Relaxed point defects in Tb2Ni2In (Cmmm)

Each is one defect in a periodic cell, named by the atoms that it adds and removes. Nearby atoms may have rearranged, and its site needn't be the most stable one. Unless it was free, the lattice is the bulk crystal's, which may come from another functional.

One interstitial H atom (HIn2Ni4Tb4), relaxed in r2SCAN with the lattice free:
11
Lattice="7.8705 0.0002 0.0001 11.8058 0.0003 3.7079 1.9673 -7.0732 0" pbc="T T T"
Ni 5.831 -4.273 0.029
Tb 7.92 -5.122 1.768
Tb 11.625 -5.127 1.768
H 13.709 -4.306 1.768
Tb 9.742 -2.067 1.768
Tb 13.745 -2.006 1.768
Ni 13.702 -4.272 3.507
In 11.74 -0.042 3.549
Ni 19.613 -2.812 3.589
Ni 15.678 -2.812 3.654
In 15.676 -0.042 3.694
